Relaxed structures: R3m NiS(10-11) on P21/m HfS3(001)

4 cells of NiS(10-11) on 6 of HfS3(001), with [2-1-1-3] along [100]; the film is strained by +3.6% and −4.4% in the plane and +0.8% along its normal. The learned potential PET-MAD placed the film on the substrate, for up to three pairs of terminations. DFT then relaxed up to 6 Å on each side of the interface, with the rest of the substrate held and the rest of the film rigid, and the same atoms of each slab alone.

The interface (36 Hf, 48 Ni and 156 S atoms), relaxed in r2SCAN+rVV10:
240
Lattice="0 10.1914 0 -10.7726 0 0 0 0 50.4" pbc="T T F"
S -9.88 1.917 6.746
S -6.289 1.917 6.746
S -2.698 1.917 6.746
S -9.873 4.937 6.736
S -6.282 4.937 6.736
S -2.692 4.937 6.736
S -9.88 7.012 6.746
S -6.289 7.012 6.746
S -2.698 7.012 6.746
S -9.873 10.032 6.736
S -6.282 10.032 6.736
S -2.692 10.032 6.736
Hf -8.081 0.877 8.295
Hf -4.49 0.877 8.295
Hf -0.899 0.877 8.295
Hf -8.081 5.973 8.295
Hf -4.49 5.973 8.295
Hf -0.899 5.973 8.295
S -8.081 3.425 9.196
S -4.49 3.425 9.196
S -0.899 3.425 9.196
S -8.081 8.521 9.196
S -4.49 8.521 9.196
S -0.899 8.521 9.196
S -9.876 0.874 10.143
S -6.285 0.874 10.143
S -2.694 0.874 10.143
S -9.876 5.97 10.143
S -6.285 5.97 10.143
S -2.694 5.97 10.143
Hf -9.875 3.423 11.04
Hf -6.284 3.423 11.04
Hf -2.693 3.423 11.04
Hf -9.875 8.519 11.04
Hf -6.284 8.519 11.04
Hf -2.693 8.519 11.04
S -8.079 2.38 12.586
S -4.489 2.38 12.586
S -0.898 2.38 12.586
S -8.079 4.452 12.601
S -4.489 4.452 12.601
S -0.898 4.452 12.601
S -8.079 7.475 12.586
S -4.489 7.475 12.586
S -0.898 7.475 12.586
S -8.079 9.548 12.601
S -4.489 9.548 12.601
S -0.898 9.548 12.601
S -9.875 1.025 15.643
S -6.284 1.025 15.643
S -2.693 1.025 15.643
S -9.875 6.12 15.643
S -6.284 6.12 15.643
S -2.693 6.12 15.643
S -9.875 3.098 15.659
S -6.284 3.098 15.659
S -2.693 3.098 15.659
S -9.875 8.193 15.659
S -6.284 8.193 15.659
S -2.693 8.193 15.659
Hf -8.079 2.054 17.204
Hf -4.489 2.054 17.204
Hf -0.898 2.054 17.204
Hf -8.079 7.149 17.204
Hf -4.489 7.149 17.204
Hf -0.898 7.149 17.204
S -8.079 4.603 18.106
S -4.489 4.603 18.106
S -0.898 4.603 18.106
S -8.079 9.698 18.106
S -4.489 9.698 18.106
S -0.898 9.698 18.106
S -9.875 2.053 19.057
S -6.284 2.053 19.057
S -2.693 2.053 19.057
S -9.875 7.149 19.057
S -6.284 7.149 19.057
S -2.693 7.149 19.057
Hf -9.875 4.602 19.959
Hf -6.284 4.602 19.959
Hf -2.693 4.602 19.959
Hf -9.875 9.698 19.959
Hf -6.284 9.698 19.959
Hf -2.693 9.698 19.959
S -8.079 0.535 21.52
S -4.489 0.535 21.52
S -0.898 0.535 21.52
S -8.079 3.558 21.504
S -4.489 3.558 21.504
S -0.898 3.558 21.504
S -8.079 5.631 21.52
S -4.489 5.631 21.52
S -0.898 5.631 21.52
S -8.079 8.654 21.504
S -4.489 8.654 21.504
S -0.898 8.654 21.504
S -9.875 2.203 24.562
S -6.284 2.203 24.562
S -2.693 2.203 24.562
S -9.875 4.276 24.577
S -6.284 4.276 24.577
S -2.693 4.276 24.577
S -9.875 7.299 24.562
S -6.284 7.299 24.562
S -2.693 7.299 24.562
S -9.875 9.372 24.577
S -6.284 9.372 24.577
S -2.693 9.372 24.577
Hf -8.079 3.232 26.123
Hf -4.489 3.232 26.123
Hf -0.898 3.232 26.123
Hf -8.079 8.328 26.123
Hf -4.489 8.328 26.123
Hf -0.898 8.328 26.123
S -4.486 0.678 27.001
S -0.854 0.678 27.031
S -8.075 5.763 27.021
S -4.508 5.776 27.046
S -0.922 5.78 27.017
S -8.083 0.677 27.053
S -9.864 3.225 27.984
S -6.289 3.239 27.996
S -2.698 3.246 27.968
S -9.881 8.341 27.99
S -6.285 8.328 27.979
S -2.687 8.33 27.98
Hf -2.68 0.665 28.846
Hf -9.858 0.682 28.934
Hf -6.258 0.686 28.884
Hf -9.897 5.755 28.861
Hf -6.295 5.757 28.907
Hf -2.699 5.802 28.898
S -4.438 1.806 30.237
S -8.102 6.938 30.191
S -0.925 1.855 30.253
S -4.524 6.944 30.326
S -0.852 6.88 30.339
S -8.045 1.832 30.363
S -0.954 4.802 30.491
S -4.458 9.927 30.513
S -8.244 4.896 30.731
S -4.485 4.863 30.654
S -7.954 9.951 30.68
S -0.91 9.976 30.669
Ni -6.946 9.566 32.845
S -5.154 2.531 32.926
S -10.281 2.739 32.876
Ni -4.237 4.406 32.867
Ni -9.273 4.577 32.871
S -7.639 7.604 32.913
S -2.393 7.755 32.873
Ni -1.384 9.583 32.863
S -2.478 4.338 34.139
S -7.742 0.89 34.234
S -2.321 0.885 34.231
S -10.412 5.969 34.23
S -5.007 5.957 34.235
S -10.502 9.427 34.24
S -5.22 9.433 34.182
Ni -1.102 2.669 34.354
S -7.79 4.311 34.39
Ni -4.448 1.247 34.547
Ni -9.846 1.3 34.462
Ni -1.777 6.378 34.476
Ni -9.173 7.719 34.47
Ni -3.85 7.756 34.47
Ni -6.514 2.604 34.617
Ni -7.106 6.342 34.571
S -10.348 2.943 35.872
S -4.848 2.933 35.914
Ni -9.259 4.915 35.943
Ni -3.818 4.925 35.883
S -7.606 8.05 35.897
S -2.222 8.035 35.871
Ni -6.558 10.037 35.894
Ni -1.139 10.009 35.898
Ni -9.905 1.173 37.122
Ni -7.194 6.263 37.147
Ni -1.822 6.271 37.137
Ni -4.499 1.158 37.162
Ni -6.577 2.532 37.211
Ni -1.211 2.513 37.218
Ni -9.275 7.614 37.202
Ni -3.896 7.621 37.199
S -2.398 0.727 37.548
S -7.797 0.759 37.542
S -5.087 5.834 37.535
S -2.497 4.248 37.589
S -7.892 4.251 37.613
S -10.497 5.852 37.568
S -10.581 9.342 37.588
S -5.204 9.339 37.576
S -10.561 2.418 38.842
S -5.175 2.418 38.842
S -7.868 7.514 38.842
S -2.482 7.514 38.842
Ni -9.543 4.352 39.14
Ni -4.157 4.352 39.14
Ni -6.85 9.448 39.14
Ni -1.464 9.448 39.14
Ni -10.236 0.351 40.022
Ni -4.85 0.351 40.022
Ni -6.963 1.669 40.042
Ni -1.577 1.669 40.042
Ni -7.543 5.447 40.022
Ni -2.157 5.447 40.022
Ni -9.656 6.765 40.042
Ni -4.27 6.765 40.042
S -8.262 3.441 40.728
S -2.875 3.441 40.728
S -5.497 5.06 40.733
S -0.11 5.06 40.733
S -5.568 8.537 40.728
S -0.182 8.537 40.728
S -8.19 10.156 40.733
S -2.804 10.156 40.733
S -5.592 1.505 41.886
S -0.206 1.505 41.886
S -8.285 6.601 41.886
S -2.899 6.601 41.886
Ni -9.998 3.486 42.245
Ni -4.612 3.486 42.245
Ni -7.305 8.582 42.245
Ni -1.919 8.582 42.245
Ni -7.536 0.924 42.675
Ni -2.15 0.924 42.675
Ni -7.813 4.512 42.681
Ni -2.427 4.512 42.681
Ni -10.229 6.02 42.675
Ni -4.843 6.02 42.675
Ni -10.507 9.608 42.681
Ni -5.12 9.608 42.681
S -8.408 2.679 43.617
S -3.022 2.679 43.617
S -5.715 7.775 43.617
S -0.329 7.775 43.617
S -5.934 4.538 43.737
S -0.548 4.538 43.737
S -8.627 9.633 43.737
S -3.241 9.633 43.737

The strained slab of R3m NiS(10-11) alone (48 Ni and 48 S atoms), relaxed in r2SCAN+rVV10:
96
Lattice="0 10.1914 0 -10.7726 0 0 0 0 25.6" pbc="T T F"
S -10.48 2.565 7.239
S -5.094 2.565 7.238
S -7.787 7.661 7.239
S -2.401 7.661 7.239
Ni -9.801 4.109 8.476
Ni -4.415 4.109 8.476
Ni -7.108 9.204 8.476
Ni -1.722 9.204 8.476
Ni -6.446 2.83 8.926
Ni -1.059 2.83 8.926
S -7.76 4.539 8.873
S -2.374 4.539 8.873
Ni -9.139 7.926 8.927
Ni -3.753 7.926 8.926
S -10.453 9.635 8.874
S -5.067 9.635 8.874
S -7.685 1.075 8.958
S -2.298 1.075 8.957
Ni -9.782 1.494 9.03
Ni -4.396 1.494 9.03
S -10.378 6.17 8.957
S -4.992 6.17 8.957
Ni -7.089 6.59 9.03
Ni -1.703 6.59 9.03
S -10.269 3.098 10.483
S -4.883 3.098 10.483
S -7.576 8.193 10.483
S -2.19 8.193 10.483
Ni -6.484 0.002 10.628
Ni -1.098 0.002 10.627
Ni -9.178 5.098 10.627
Ni -3.791 5.098 10.627
Ni -9.873 1.282 11.68
Ni -4.487 1.282 11.68
Ni -6.58 2.616 11.737
Ni -1.194 2.616 11.737
Ni -7.18 6.377 11.68
Ni -1.794 6.377 11.68
Ni -9.273 7.712 11.737
Ni -3.887 7.712 11.737
S -7.789 0.882 12.229
S -2.403 0.882 12.229
S -10.482 5.978 12.229
S -5.096 5.978 12.229
S -7.84 4.362 12.251
S -2.454 4.362 12.251
S -10.534 9.457 12.251
S -5.147 9.457 12.251
S -10.587 2.462 13.424
S -5.201 2.462 13.424
S -7.894 7.558 13.424
S -2.508 7.558 13.424
Ni -9.569 4.396 13.722
Ni -4.183 4.396 13.722
Ni -6.876 9.492 13.722
Ni -1.49 9.492 13.722
Ni -10.262 0.395 14.604
Ni -4.876 0.395 14.604
Ni -6.989 1.713 14.624
Ni -1.603 1.713 14.624
Ni -7.569 5.49 14.604
Ni -2.183 5.49 14.604
Ni -9.682 6.808 14.624
Ni -4.296 6.808 14.624
S -8.216 0.008 15.315
S -2.83 0.008 15.315
S -8.288 3.485 15.31
S -2.901 3.485 15.31
S -5.523 5.104 15.315
S -0.136 5.104 15.315
S -5.594 8.58 15.31
S -0.208 8.58 15.31
S -5.618 1.549 16.468
S -0.232 1.549 16.468
S -8.311 6.644 16.468
S -2.925 6.644 16.468
Ni -10.024 3.529 16.827
Ni -4.638 3.529 16.827
Ni -7.331 8.625 16.827
Ni -1.945 8.625 16.827
Ni -7.562 0.968 17.257
Ni -2.176 0.968 17.257
Ni -7.839 4.556 17.263
Ni -2.453 4.556 17.263
Ni -10.255 6.063 17.257
Ni -4.869 6.063 17.257
Ni -10.533 9.651 17.263
Ni -5.146 9.651 17.263
S -8.434 2.723 18.199
S -3.048 2.723 18.199
S -5.741 7.819 18.199
S -0.355 7.819 18.199
S -5.96 4.581 18.319
S -0.574 4.581 18.319
S -8.653 9.677 18.319
S -3.267 9.677 18.319
